Relaxed structures from a DFT study of Ir(CH3)(CO)3 adsorbed on Al/Ir-terminated IrAl(110)

They can include metastable forms and reference structures, such as a clean host or a free molecule. Learned potentials proposed many of the starting structures, and made any amorphous part.

A slab (Al32C4H3Ir33O3), relaxed in rev-vdW-DF2 with the first 32 atoms held:
75
Lattice="10.4141 0 0 -3.4714 9.8185 0 0 0 25" pbc="T T F"
Ir 0.868 1.227 6
Al 3.471 1.227 6
Ir 6.075 1.227 6
Al 8.678 1.227 6
Al 0 3.682 6
Ir 2.603 3.682 6
Al 5.207 3.682 6
Ir 7.81 3.682 6
Ir -0.868 6.136 6
Al 1.736 6.136 6
Ir 4.339 6.136 6
Al 6.943 6.136 6
Al -1.736 8.591 6
Ir 0.868 8.591 6
Al 3.471 8.591 6
Ir 6.075 8.591 6
Al 0 0 8.126
Ir 2.603 0 8.126
Al 5.207 0 8.126
Ir 7.81 0 8.126
Ir -0.868 2.455 8.126
Al 1.736 2.455 8.126
Ir 4.339 2.455 8.126
Al 6.943 2.455 8.126
Al -1.736 4.909 8.126
Ir 0.868 4.909 8.126
Al 3.471 4.909 8.126
Ir 6.075 4.909 8.126
Ir -2.603 7.364 8.126
Al 0 7.364 8.126
Ir 2.603 7.364 8.126
Al 5.207 7.364 8.126
Ir 6.077 1.225 10.191
Ir 0.822 1.262 10.238
Al 5.204 3.687 10.245
Ir 7.844 3.65 10.228
Ir -0.823 6.111 10.235
Ir 4.328 6.141 10.194
Al -1.744 8.591 10.241
Ir 0.873 8.592 10.187
Ir 6.066 8.599 10.193
Al 3.471 1.23 10.265
Al 8.665 1.215 10.308
Al -0.005 3.683 10.286
Ir 2.546 3.72 10.255
Al 6.935 6.139 10.273
Al 1.746 6.157 10.303
Al 3.469 8.594 10.254
Ir -0.883 9.778 12.245
Ir 4.372 2.48 12.253
Ir 6.038 4.899 12.265
Ir -2.607 7.393 12.261
Ir 2.635 7.418 12.287
Ir 4.297 9.774 12.288
Al 1.838 2.366 12.423
Al 8.56 4.973 12.426
Al 6.902 2.432 12.497
Ir 9.496 2.512 12.482
Al 3.484 4.947 12.481
Ir 0.809 4.964 12.53
Al 0.004 7.433 12.455
Al 6.905 9.798 12.465
Al 5.175 0.025 12.558
Al 5.226 7.349 12.572
C 9.283 2.684 14.445
C 0.504 5.322 14.375
Ir 0.956 3.024 14.591
O 8.534 2.675 15.36
H 2.857 4.759 15.43
O 0.239 5.889 15.367
C 1.178 1.461 15.572
C 2.475 3.812 15.838
H 3.307 3.104 15.947
O 1.341 0.498 16.184
H 2.03 4.006 16.825

A slab (Al32C4H3Ir33O3), relaxed in rev-vdW-DF2 with the first 32 atoms held:
75
Lattice="10.4141 0 0 -3.4714 9.8185 0 0 0 25" pbc="T T F"
Ir 0.868 1.227 6
Al 3.471 1.227 6
Ir 6.075 1.227 6
Al 8.678 1.227 6
Al 0 3.682 6
Ir 2.603 3.682 6
Al 5.207 3.682 6
Ir 7.81 3.682 6
Ir -0.868 6.136 6
Al 1.736 6.136 6
Ir 4.339 6.136 6
Al 6.943 6.136 6
Al -1.736 8.591 6
Ir 0.868 8.591 6
Al 3.471 8.591 6
Ir 6.075 8.591 6
Al 0 0 8.126
Ir 2.603 0 8.126
Al 5.207 0 8.126
Ir 7.81 0 8.126
Ir -0.868 2.455 8.126
Al 1.736 2.455 8.126
Ir 4.339 2.455 8.126
Al 6.943 2.455 8.126
Al -1.736 4.909 8.126
Ir 0.868 4.909 8.126
Al 3.471 4.909 8.126
Ir 6.075 4.909 8.126
Ir -2.603 7.364 8.126
Al 0 7.364 8.126
Ir 2.603 7.364 8.126
Al 5.207 7.364 8.126
Ir 0.916 1.196 10.238
Al 8.681 1.219 10.241
Ir 6.036 1.262 10.234
Ir 7.809 3.687 10.187
Ir -0.871 6.138 10.191
Al 1.742 6.136 10.245
Ir 4.347 6.128 10.194
Ir 0.827 8.612 10.228
Ir 6.085 8.585 10.193
Al 3.475 1.224 10.286
Ir 2.659 3.641 10.255
Al 0.003 3.682 10.265
Al 5.223 3.698 10.302
Al 6.946 6.136 10.254
Al -1.743 8.574 10.308
Al 3.476 8.585 10.273
Ir 9.514 2.427 12.246
Ir 7.84 0.006 12.261
Ir 0.881 4.949 12.253
Ir 6.115 4.957 12.287
Ir 2.606 7.326 12.265
Ir 7.783 7.31 12.289
Al 1.617 2.522 12.423
Al 1.836 9.729 12.426
Ir 4.411 2.417 12.529
Al 7.006 2.482 12.454
Al 3.503 4.934 12.48
Al -0.008 7.318 12.497
Ir -0.796 9.791 12.481
Al 6.936 9.776 12.465
Al -1.702 4.888 12.558
Al 5.187 7.377 12.572
C 4.85 2.252 14.374
C -0.564 9.649 14.446
Ir 2.533 1.911 14.591
O 5.473 2.192 15.366
H 3.539 4.281 15.43
O -0.325 8.939 15.361
C 0.986 1.596 15.572
C 2.767 3.61 15.832
H 1.823 4.162 15.932
O 0.024 1.422 16.183
H 3.086 3.258 16.825

A slab (Al32C4H3Ir33O3), relaxed in rev-vdW-DF2 with the first 32 atoms held:
75
Lattice="10.4141 0 0 -3.4714 9.8185 0 0 0 25" pbc="T T F"
Ir 0.868 1.227 6
Al 3.471 1.227 6
Ir 6.075 1.227 6
Al 8.678 1.227 6
Al 0 3.682 6
Ir 2.603 3.682 6
Al 5.207 3.682 6
Ir 7.81 3.682 6
Ir -0.868 6.136 6
Al 1.736 6.136 6
Ir 4.339 6.136 6
Al 6.943 6.136 6
Al -1.736 8.591 6
Ir 0.868 8.591 6
Al 3.471 8.591 6
Ir 6.075 8.591 6
Al 0 0 8.126
Ir 2.603 0 8.126
Al 5.207 0 8.126
Ir 7.81 0 8.126
Ir -0.868 2.455 8.126
Al 1.736 2.455 8.126
Ir 4.339 2.455 8.126
Al 6.943 2.455 8.126
Al -1.736 4.909 8.126
Ir 0.868 4.909 8.126
Al 3.471 4.909 8.126
Ir 6.075 4.909 8.126
Ir -2.603 7.364 8.126
Al 0 7.364 8.126
Ir 2.603 7.364 8.126
Al 5.207 7.364 8.126
Ir 6.078 1.226 10.193
Ir 7.873 3.64 10.236
Ir 2.608 3.678 10.202
Ir -0.867 6.137 10.199
Ir 4.347 6.131 10.191
Ir 0.83 8.62 10.221
Al 3.463 8.576 10.249
Ir 6.077 8.583 10.202
Ir 0.854 1.236 10.276
Al 3.475 1.241 10.282
Al 8.678 1.205 10.287
Al 0.022 3.688 10.29
Al 5.224 3.691 10.254
Al 1.745 6.144 10.252
Al 6.946 6.125 10.264
Al -1.743 8.591 10.303
Ir 4.381 2.495 12.265
Ir 0.908 4.945 12.274
Ir 6.095 4.898 12.27
Ir 7.794 7.323 12.291
Ir 2.609 7.356 12.262
Ir 4.293 9.767 12.266
Al 6.916 2.434 12.445
Al 6.843 9.723 12.429
Ir -0.78 9.805 12.44
Ir -0.849 2.436 12.536
Al 1.795 2.524 12.467
Al -1.723 4.94 12.457
Al 0.022 7.338 12.473
Al 1.768 9.808 12.492
Al 3.507 4.938 12.56
Al 5.184 7.313 12.568
C 9.131 2.678 14.343
Ir 1.166 0.767 14.445
C -0.601 9.583 14.493
H 1.407 3.387 15.153
O 0.14 9.122 15.298
O 8.803 2.88 15.437
C 1.55 2.456 15.718
C 0.135 0.152 15.878
H 2.607 2.334 15.992
H 0.927 2.478 16.617
O 6.447 9.543 16.745

A slab (Al32C4H3Ir33O3), relaxed in rev-vdW-DF2 with the first 32 atoms held:
75
Lattice="10.4141 0 0 -3.4714 9.8185 0 0 0 25" pbc="T T F"
Ir 0.868 1.227 6
Al 3.471 1.227 6
Ir 6.075 1.227 6
Al 8.678 1.227 6
Al 0 3.682 6
Ir 2.603 3.682 6
Al 5.207 3.682 6
Ir 7.81 3.682 6
Ir -0.868 6.136 6
Al 1.736 6.136 6
Ir 4.339 6.136 6
Al 6.943 6.136 6
Al -1.736 8.591 6
Ir 0.868 8.591 6
Al 3.471 8.591 6
Ir 6.075 8.591 6
Al 0 0 8.126
Ir 2.603 0 8.126
Al 5.207 0 8.126
Ir 7.81 0 8.126
Ir -0.868 2.455 8.126
Al 1.736 2.455 8.126
Ir 4.339 2.455 8.126
Al 6.943 2.455 8.126
Al -1.736 4.909 8.126
Ir 0.868 4.909 8.126
Al 3.471 4.909 8.126
Ir 6.075 4.909 8.126
Ir -2.603 7.364 8.126
Al 0 7.364 8.126
Ir 2.603 7.364 8.126
Al 5.207 7.364 8.126
Ir 0.861 1.228 10.192
Ir 6.024 1.266 10.243
Ir 2.642 3.649 10.234
Ir 7.757 3.717 10.243
Ir -0.868 6.139 10.192
Ir 4.383 6.111 10.234
Al -1.739 8.593 10.243
Ir 0.866 8.591 10.192
Ir 6.072 8.597 10.192
Al 3.451 1.207 10.279
Al 8.666 1.236 10.269
Al -0.005 3.684 10.262
Al 5.202 3.685 10.298
Al 1.742 6.132 10.265
Al 6.956 6.163 10.279
Al 3.468 8.595 10.262
Ir 7.794 0.004 12.268
Ir 9.537 2.468 12.268
Ir 0.87 4.91 12.267
Ir -2.573 7.418 12.26
Ir 2.603 7.361 12.267
Ir -0.908 9.772 12.26
Al 10.383 0.022 12.548
Al 1.659 2.444 12.471
Ir 4.253 2.404 12.483
Al 6.996 2.416 12.499
Al -1.677 4.936 12.456
Al 3.418 4.947 12.476
Ir 6.095 5.006 12.483
Al 5.191 7.439 12.472
Al 1.73 9.754 12.457
Al 0.017 7.352 12.553
C 3.993 2.055 14.486
C 6.342 5.366 14.485
Ir 5.47 3.496 14.608
O 3.324 1.427 15.23
O 6.717 6.203 15.23
H 3.583 4.837 15.829
C 6.544 2.733 15.899
C 4.395 4.26 16.298
O 7.239 2.24 16.678
H 3.982 3.447 16.903
H 5.028 4.919 16.901
